Relaxed structures from a DFT study of Hg on Cd's site at the coherent twin boundary on (111) in CdTe (F-43m)

They can include metastable forms and reference structures, such as a clean host or a free molecule. Learned potentials proposed many of the starting structures, and made any amorphous part.

A guest at one site (Cd119HgTe120), relaxed in r2SCAN:
240
Lattice="13.9106 -8.0313 0 0 16.0625 0 0 0 37.8799" pbc="T T T"
Te 6.955 -4.016 2.829
Te 11.592 -4.016 2.829
Te 0 0 2.83
Te 4.637 0 2.83
Te 9.274 0 2.829
Te 2.318 4.015 2.83
Te 6.955 4.015 2.83
Te 11.592 4.015 2.829
Te 0 8.031 2.83
Te 4.637 8.031 2.829
Te 9.274 8.031 2.829
Te 2.318 12.047 2.83
Cd 9.274 -5.354 3.775
Cd 2.318 -1.339 3.776
Cd 6.955 -1.339 3.776
Cd 11.592 -1.339 3.776
Cd 0 2.677 3.776
Cd 4.637 2.677 3.776
Cd 9.274 2.677 3.776
Cd 2.318 6.693 3.776
Cd 6.955 6.693 3.776
Cd 11.592 6.693 3.776
Cd 0 10.708 3.775
Cd 4.637 10.708 3.776
Te 9.273 -5.354 6.615
Te 2.318 -1.339 6.615
Te 6.955 -1.339 6.615
Te 11.592 -1.339 6.615
Te 0 2.677 6.615
Te 4.637 2.677 6.615
Te 9.274 2.677 6.615
Te 2.318 6.693 6.615
Te 6.955 6.693 6.615
Te 11.592 6.693 6.615
Te 0 10.708 6.615
Te 4.637 10.708 6.615
Cd 11.592 -6.693 7.565
Cd 4.637 -2.677 7.566
Cd 9.274 -2.677 7.566
Cd 2.318 1.339 7.566
Cd 6.955 1.339 7.566
Cd 11.592 1.338 7.566
Cd 0 5.354 7.566
Cd 4.637 5.354 7.566
Cd 9.274 5.354 7.566
Cd 2.318 9.37 7.566
Cd 6.955 9.37 7.566
Cd 0 13.385 7.566
Te 11.591 -6.693 10.41
Te 4.637 -2.677 10.411
Te 9.273 -2.677 10.411
Te 2.318 1.339 10.411
Te 6.955 1.338 10.411
Te 11.592 1.339 10.411
Te -0.001 5.355 10.411
Te 4.636 5.354 10.411
Te 9.273 5.354 10.411
Te 2.318 9.37 10.411
Te 6.955 9.37 10.411
Te -0.001 13.385 10.41
Cd 9.273 -5.354 11.358
Cd 2.317 -1.338 11.356
Cd 6.955 -1.339 11.358
Cd 11.591 -1.338 11.358
Cd -0.001 2.676 11.356
Cd 4.636 2.677 11.358
Cd 9.273 2.677 11.358
Cd 2.318 6.693 11.358
Cd 6.954 6.692 11.358
Cd 11.592 6.693 11.356
Cd 0 10.708 11.358
Cd 4.637 10.708 11.358
Te 9.273 -5.354 14.197
Te 2.326 -1.343 14.194
Te 6.956 -1.338 14.197
Te 11.592 -1.338 14.197
Te -0.001 2.685 14.194
Te 4.637 2.678 14.197
Te 9.273 2.677 14.197
Te 2.318 6.693 14.197
Te 6.955 6.693 14.197
Te 11.586 6.69 14.194
Te -0.001 10.708 14.197
Te 4.637 10.709 14.197
Cd 6.955 -4.015 15.144
Cd 11.59 -4.016 15.145
Hg 0.002 0 15.143
Cd 4.638 0.002 15.145
Cd 9.274 0 15.144
Cd 2.319 4.016 15.144
Cd 6.955 4.016 15.144
Cd 11.592 4.015 15.144
Cd 0 8.032 15.143
Cd 4.637 8.032 15.144
Cd 9.273 8.033 15.145
Cd 2.317 12.045 15.145
Te 6.955 -4.015 17.983
Te 11.591 -4.015 17.984
Te 0 0 17.992
Te 4.637 0 17.984
Te 9.273 0 17.983
Te 2.318 4.016 17.984
Te 6.955 4.016 17.983
Te 11.591 4.015 17.984
Te 0 8.031 17.983
Te 4.637 8.031 17.983
Te 9.273 8.031 17.984
Te 2.318 12.046 17.984
Cd 11.59 -6.692 18.929
Cd 4.636 -2.677 18.93
Cd 9.273 -2.677 18.93
Cd 2.32 1.34 18.93
Cd 6.955 1.339 18.93
Cd 11.592 1.339 18.93
Cd -0.001 5.354 18.93
Cd 4.636 5.354 18.93
Cd 9.273 5.354 18.93
Cd 2.318 9.369 18.93
Cd 6.955 9.37 18.93
Cd -0.001 13.384 18.93
Te 11.592 -6.693 21.77
Te 4.637 -2.677 21.77
Te 9.273 -2.677 21.77
Te 2.318 1.338 21.771
Te 6.955 1.339 21.77
Te 11.592 1.338 21.77
Te 0 5.354 21.77
Te 4.637 5.354 21.77
Te 9.274 5.354 21.77
Te 2.318 9.37 21.77
Te 6.955 9.37 21.77
Te 0 13.385 21.77
Cd 9.273 -5.354 22.716
Cd 2.318 -1.339 22.716
Cd 6.955 -1.339 22.716
Cd 11.592 -1.339 22.716
Cd -0.001 2.677 22.716
Cd 4.637 2.677 22.716
Cd 9.274 2.677 22.716
Cd 2.318 6.693 22.716
Cd 6.955 6.693 22.716
Cd 11.592 6.693 22.717
Cd 0 10.708 22.716
Cd 4.636 10.708 22.716
Te 9.274 -5.354 25.556
Te 2.318 -1.339 25.556
Te 6.955 -1.339 25.556
Te 11.592 -1.339 25.556
Te 0 2.677 25.556
Te 4.637 2.677 25.556
Te 9.274 2.677 25.556
Te 2.318 6.693 25.556
Te 6.955 6.693 25.556
Te 11.592 6.693 25.556
Te 0 10.708 25.556
Te 4.637 10.708 25.556
Cd 6.955 -4.016 26.506
Cd 11.592 -4.016 26.506
Cd 0 0 26.507
Cd 4.637 0 26.506
Cd 9.274 0 26.506
Cd 2.318 4.016 26.506
Cd 6.955 4.016 26.507
Cd 11.592 4.015 26.506
Cd 0 8.031 26.506
Cd 4.637 8.031 26.506
Cd 9.273 8.031 26.506
Cd 2.318 12.047 26.507
Te 6.955 -4.016 29.351
Te 11.592 -4.016 29.351
Te 0 0 29.351
Te 4.637 0 29.351
Te 9.274 0 29.351
Te 2.319 4.015 29.351
Te 6.955 4.015 29.351
Te 11.592 4.015 29.351
Te 0 8.031 29.351
Te 4.637 8.031 29.351
Te 9.274 8.031 29.351
Te 2.319 12.046 29.351
Cd 9.274 -5.355 30.298
Cd 2.319 -1.339 30.298
Cd 6.955 -1.339 30.298
Cd 11.592 -1.339 30.298
Cd 0 2.677 30.298
Cd 4.637 2.677 30.298
Cd 9.274 2.677 30.298
Cd 2.319 6.692 30.298
Cd 6.955 6.692 30.298
Cd 11.592 6.692 30.298
Cd 0 10.708 30.298
Cd 4.637 10.708 30.298
Te 9.274 -5.354 33.137
Te 2.319 -1.339 33.137
Te 6.955 -1.339 33.137
Te 11.592 -1.339 33.137
Te 0 2.677 33.137
Te 4.637 2.677 33.137
Te 9.274 2.677 33.137
Te 2.319 6.692 33.137
Te 6.955 6.692 33.137
Te 11.592 6.692 33.137
Te 0 10.708 33.137
Te 4.637 10.708 33.137
Cd 11.592 -6.693 34.083
Cd 4.637 -2.677 34.083
Cd 9.274 -2.677 34.083
Cd 2.319 1.338 34.084
Cd 6.956 1.338 34.083
Cd 11.592 1.338 34.083
Cd 0 5.354 34.083
Cd 4.637 5.354 34.083
Cd 9.274 5.354 34.083
Cd 2.319 9.37 34.084
Cd 6.955 9.37 34.083
Cd 0 13.385 34.083
Te 11.592 -6.693 36.923
Te 4.637 -2.677 36.923
Te 9.274 -2.677 36.923
Te 2.318 1.338 36.923
Te 6.955 1.338 36.923
Te 11.592 1.338 36.923
Te 0 5.354 36.923
Te 4.637 5.354 36.923
Te 9.274 5.354 36.923
Te 2.318 9.369 36.923
Te 6.955 9.369 36.923
Te 0 13.385 36.923
Cd 6.955 -4.016 37.87
Cd 11.592 -4.016 37.87
Cd 0 0 37.87
Cd 4.637 0 37.87
Cd 9.274 0 37.87
Cd 2.319 4.015 37.87
Cd 6.955 4.015 37.87
Cd 11.592 4.015 37.87
Cd 0 8.031 37.87
Cd 4.637 8.031 37.87
Cd 9.274 8.031 37.87
Cd 2.319 12.047 37.87

A guest at one site (Cd119HgTe120), relaxed in r2SCAN:
240
Lattice="13.9106 -8.0313 0 0 16.0625 0 0 0 37.8799" pbc="T T T"
Te 6.956 -4.015 2.83
Te 11.592 -4.015 2.83
Te 0 0 2.838
Te 4.637 0.001 2.83
Te 9.274 0 2.829
Te 2.319 4.017 2.83
Te 6.955 4.016 2.829
Te 11.592 4.016 2.83
Te 0 8.032 2.829
Te 4.637 8.032 2.829
Te 9.273 8.032 2.83
Te 2.319 12.047 2.83
Cd 9.274 -5.354 3.776
Cd 2.32 -1.339 3.775
Cd 6.956 -1.338 3.776
Cd 11.592 -1.338 3.776
Cd 0 2.679 3.775
Cd 4.637 2.678 3.776
Cd 9.273 2.677 3.776
Cd 2.319 6.694 3.776
Cd 6.955 6.693 3.776
Cd 11.59 6.692 3.775
Cd 0 10.709 3.776
Cd 4.638 10.709 3.776
Te 9.274 -5.354 6.616
Te 2.319 -1.338 6.616
Te 6.955 -1.338 6.615
Te 11.592 -1.338 6.616
Te 0 2.678 6.616
Te 4.637 2.677 6.615
Te 9.274 2.678 6.616
Te 2.318 6.693 6.615
Te 6.955 6.693 6.616
Te 11.592 6.693 6.616
Te 0 10.709 6.615
Te 4.637 10.709 6.615
Cd 11.592 -6.692 7.567
Cd 4.637 -2.677 7.566
Cd 9.274 -2.677 7.566
Cd 2.318 1.339 7.566
Cd 6.955 1.339 7.566
Cd 11.592 1.339 7.566
Cd 0 5.355 7.566
Cd 4.637 5.355 7.566
Cd 9.274 5.355 7.567
Cd 2.319 9.37 7.566
Cd 6.955 9.37 7.566
Cd 0 13.386 7.567
Te 11.592 -6.693 10.411
Te 4.637 -2.677 10.411
Te 9.273 -2.677 10.411
Te 2.318 1.338 10.411
Te 6.955 1.338 10.411
Te 11.592 1.338 10.411
Te 0 5.354 10.411
Te 4.637 5.354 10.411
Te 9.273 5.354 10.411
Te 2.318 9.37 10.411
Te 6.955 9.37 10.411
Te 0 13.385 10.411
Cd 9.273 -5.354 11.358
Cd 2.318 -1.339 11.358
Cd 6.955 -1.339 11.358
Cd 11.592 -1.339 11.358
Cd 0 2.677 11.358
Cd 4.637 2.677 11.358
Cd 9.273 2.677 11.358
Cd 2.318 6.693 11.358
Cd 6.955 6.693 11.358
Cd 11.592 6.692 11.358
Cd 0 10.708 11.358
Cd 4.637 10.708 11.358
Te 9.273 -5.354 14.197
Te 2.318 -1.339 14.197
Te 6.955 -1.339 14.197
Te 11.592 -1.339 14.197
Te 0 2.677 14.197
Te 4.637 2.677 14.197
Te 9.273 2.677 14.197
Te 2.318 6.693 14.197
Te 6.955 6.693 14.197
Te 11.592 6.693 14.197
Te 0 10.708 14.197
Te 4.637 10.708 14.197
Cd 6.955 -4.016 15.143
Cd 11.592 -4.016 15.143
Cd 0 0 15.143
Cd 4.637 0 15.143
Cd 9.273 0 15.143
Cd 2.318 4.015 15.143
Cd 6.955 4.015 15.143
Cd 11.592 4.015 15.143
Cd 0 8.031 15.143
Cd 4.637 8.031 15.143
Cd 9.273 8.031 15.143
Cd 2.318 12.047 15.143
Te 6.955 -4.016 17.983
Te 11.592 -4.016 17.983
Te 0 0 17.983
Te 4.637 0 17.983
Te 9.274 0 17.983
Te 2.318 4.015 17.983
Te 6.955 4.015 17.983
Te 11.592 4.015 17.983
Te 0 8.031 17.983
Te 4.637 8.031 17.983
Te 9.274 8.031 17.983
Te 2.318 12.047 17.983
Cd 11.592 -6.693 18.93
Cd 4.637 -2.677 18.929
Cd 9.273 -2.678 18.929
Cd 2.318 1.338 18.929
Cd 6.955 1.338 18.929
Cd 11.592 1.338 18.929
Cd 0 5.354 18.929
Cd 4.637 5.354 18.929
Cd 9.274 5.354 18.93
Cd 2.318 9.369 18.929
Cd 6.955 9.369 18.929
Cd 0 13.385 18.929
Te 11.592 -6.693 21.769
Te 4.637 -2.678 21.769
Te 9.274 -2.678 21.769
Te 2.318 1.338 21.769
Te 6.955 1.338 21.769
Te 11.592 1.338 21.769
Te 0 5.354 21.769
Te 4.637 5.354 21.769
Te 9.274 5.354 21.769
Te 2.318 9.369 21.769
Te 6.955 9.369 21.769
Te 0 13.385 21.769
Cd 9.274 -5.355 22.715
Cd 2.318 -1.339 22.715
Cd 6.955 -1.339 22.715
Cd 11.592 -1.339 22.715
Cd 0 2.677 22.715
Cd 4.637 2.677 22.715
Cd 9.274 2.677 22.715
Cd 2.318 6.692 22.715
Cd 6.955 6.692 22.715
Cd 11.592 6.692 22.715
Cd 0 10.708 22.715
Cd 4.637 10.708 22.715
Te 9.274 -5.355 25.555
Te 2.319 -1.339 25.555
Te 6.956 -1.339 25.555
Te 11.592 -1.339 25.555
Te 0 2.677 25.555
Te 4.637 2.677 25.555
Te 9.274 2.677 25.555
Te 2.319 6.692 25.555
Te 6.956 6.692 25.555
Te 11.592 6.692 25.555
Te 0 10.708 25.555
Te 4.637 10.708 25.555
Cd 6.955 -4.016 26.506
Cd 11.592 -4.016 26.506
Cd 0 -0.001 26.506
Cd 4.637 -0.001 26.505
Cd 9.274 -0.001 26.506
Cd 2.319 4.015 26.506
Cd 6.956 4.015 26.505
Cd 11.592 4.015 26.506
Cd 0 8.031 26.506
Cd 4.637 8.031 26.506
Cd 9.274 8.031 26.506
Cd 2.319 12.046 26.506
Te 6.956 -4.016 29.35
Te 11.593 -4.016 29.35
Te 0.001 0 29.35
Te 4.638 0 29.35
Te 9.274 0 29.351
Te 2.319 4.015 29.35
Te 6.956 4.016 29.35
Te 11.593 4.015 29.351
Te 0.001 8.031 29.35
Te 4.638 8.031 29.351
Te 9.274 8.031 29.35
Te 2.319 12.047 29.35
Cd 9.274 -5.354 30.297
Cd 2.319 -1.339 30.297
Cd 6.956 -1.338 30.297
Cd 11.593 -1.339 30.298
Cd 0.001 2.677 30.297
Cd 4.638 2.677 30.297
Cd 9.274 2.677 30.297
Cd 2.319 6.693 30.297
Cd 6.956 6.693 30.298
Cd 11.593 6.693 30.297
Cd 0.001 10.708 30.297
Cd 4.637 10.708 30.297
Te 9.274 -5.354 33.136
Te 2.32 -1.339 33.136
Te 6.956 -1.338 33.137
Te 11.593 -1.339 33.137
Te 0 2.678 33.136
Te 4.638 2.678 33.136
Te 9.275 2.677 33.136
Te 2.319 6.693 33.136
Te 6.956 6.693 33.137
Te 11.593 6.693 33.136
Te 0.001 10.708 33.136
Te 4.637 10.709 33.136
Cd 11.594 -6.693 34.082
Cd 4.638 -2.677 34.083
Cd 9.274 -2.677 34.083
Cd 2.318 1.338 34.08
Cd 6.956 1.339 34.083
Cd 11.593 1.338 34.083
Cd 0.001 5.354 34.083
Cd 4.638 5.355 34.083
Cd 9.275 5.354 34.083
Cd 2.319 9.37 34.083
Cd 6.956 9.371 34.083
Cd 0.001 13.387 34.081
Te 11.586 -6.688 36.921
Te 4.638 -2.677 36.923
Te 9.274 -2.676 36.923
Te 2.326 1.343 36.919
Te 6.956 1.339 36.923
Te 11.593 1.339 36.923
Te 0.001 5.355 36.923
Te 4.638 5.355 36.923
Te 9.274 5.355 36.923
Te 2.319 9.37 36.923
Te 6.956 9.371 36.923
Te 0 13.378 36.92
Cd 6.956 -4.015 37.87
Cd 11.593 -4.013 37.871
Hg 0.002 0 37.869
Cd 4.638 -0.001 37.87
Cd 9.274 0.001 37.869
Cd 2.318 4.018 37.871
Cd 6.956 4.016 37.869
Cd 11.591 4.016 37.871
Cd 0.001 8.032 37.869
Cd 4.638 8.032 37.869
Cd 9.274 8.031 37.87
Cd 2.321 12.048 37.87
